Relaxed structures: MoSi2N4 on Mo0.5W0.5S2

In the stack, the two sheets are strained by up to about 3% to share a cell.

The stack (Mo19N52S24Si26W6), relaxed in r2SCAN+rVV10:
127
Lattice="10.7149 0 0 5.357 9.2797 0 0 0 27.4133" pbc="T T F"
S 7.145 0 6.972
S 4.464 1.545 6.971
S 9.823 1.547 6.973
S 1.785 3.092 6.973
S 7.143 3.094 6.971
S 4.463 4.64 6.973
S 9.822 4.64 6.971
S 7.142 6.188 6.974
S 12.501 6.186 6.972
S 4.465 7.733 6.973
S 9.821 7.733 6.973
S 7.143 9.278 6.973
W 5.357 0.002 8.56
Mo 2.68 1.541 8.561
W 8.035 1.552 8.56
Mo 5.358 3.089 8.558
W 10.712 3.099 8.561
Mo 8.038 4.638 8.559
W 13.39 4.643 8.56
W 5.353 6.191 8.562
Mo 10.718 6.183 8.56
W 8.034 7.737 8.563
Mo 13.397 7.729 8.56
Mo 5.36 9.276 8.562
S 7.147 0 10.145
S 4.466 1.542 10.145
S 9.824 1.551 10.149
S 7.142 3.097 10.144
S 4.459 4.638 10.147
S 7.14 6.186 10.15
S 9.825 7.73 10.15
S 1.785 3.093 10.15
S 9.821 4.643 10.151
S 12.501 6.185 10.152
S 15.179 7.734 10.152
S 7.143 9.278 10.152
N 9.374 0.643 13.499
N 1.546 1.362 13.496
N 4.431 2.077 13.503
N 7.317 2.785 13.504
N 10.201 3.499 13.496
N 13.086 4.217 13.495
N 5.258 4.929 13.499
N 8.142 5.64 13.496
N 11.023 6.356 13.493
N 13.908 7.07 13.495
N 6.081 7.784 13.494
N 8.963 8.5 13.496
N 11.845 9.211 13.501
Si 4.841 0.409 13.966
Si 7.727 1.119 13.967
Si 10.612 1.834 13.962
Si 2.782 2.551 13.964
Si 5.668 3.264 13.967
Si 8.554 3.976 13.965
Si 11.437 4.691 13.962
Si 3.608 5.405 13.963
Si 6.494 6.118 13.962
Si 9.376 6.833 13.961
Si 12.26 7.545 13.962
Si 15.146 8.258 13.962
Si 7.315 8.975 13.961
N 4.842 0.408 15.706
N 7.728 1.121 15.707
N 10.613 1.835 15.705
N 2.782 2.551 15.705
N 5.667 3.264 15.707
N 8.552 3.977 15.706
N 11.436 4.692 15.704
N 3.608 5.405 15.705
N 6.493 6.119 15.705
N 9.376 6.833 15.704
N 12.261 7.545 15.704
N 15.146 8.259 15.704
N 7.315 8.975 15.704
Mo 0.31 0.17 16.933
Mo 3.194 0.885 16.934
Mo 6.079 1.597 16.935
Mo 8.964 2.311 16.934
Mo 11.848 3.026 16.934
Mo 4.019 3.74 16.934
Mo 6.904 4.453 16.934
Mo 9.788 5.167 16.933
Mo 12.673 5.88 16.933
Mo 4.844 6.594 16.933
Mo 7.728 7.309 16.933
Mo 10.612 8.022 16.934
Mo 13.497 8.735 16.934
N 4.843 0.408 18.163
N 7.728 1.121 18.163
N 10.613 1.835 18.162
N 2.782 2.551 18.162
N 5.667 3.263 18.163
N 8.551 3.977 18.163
N 11.436 4.692 18.162
N 3.607 5.405 18.163
N 6.492 6.119 18.162
N 9.376 6.833 18.162
N 12.261 7.545 18.163
N 15.146 8.259 18.162
N 7.316 8.974 18.162
Si 4.843 0.408 19.904
Si 7.728 1.121 19.905
Si 10.613 1.835 19.904
Si 2.783 2.55 19.905
Si 5.667 3.263 19.905
Si 8.552 3.977 19.904
Si 11.437 4.691 19.904
Si 3.607 5.405 19.904
Si 6.492 6.119 19.904
Si 9.376 6.833 19.904
Si 12.261 7.546 19.905
Si 15.146 8.259 19.904
Si 7.316 8.974 19.905
N 9.377 0.645 20.372
N 1.546 1.36 20.372
N 4.431 2.074 20.373
N 7.316 2.787 20.373
N 10.201 3.501 20.372
N 13.085 4.215 20.373
N 5.255 4.929 20.373
N 8.14 5.643 20.373
N 11.025 6.357 20.373
N 13.91 7.07 20.373
N 6.08 7.784 20.372
N 8.964 8.498 20.373
N 11.848 9.212 20.373
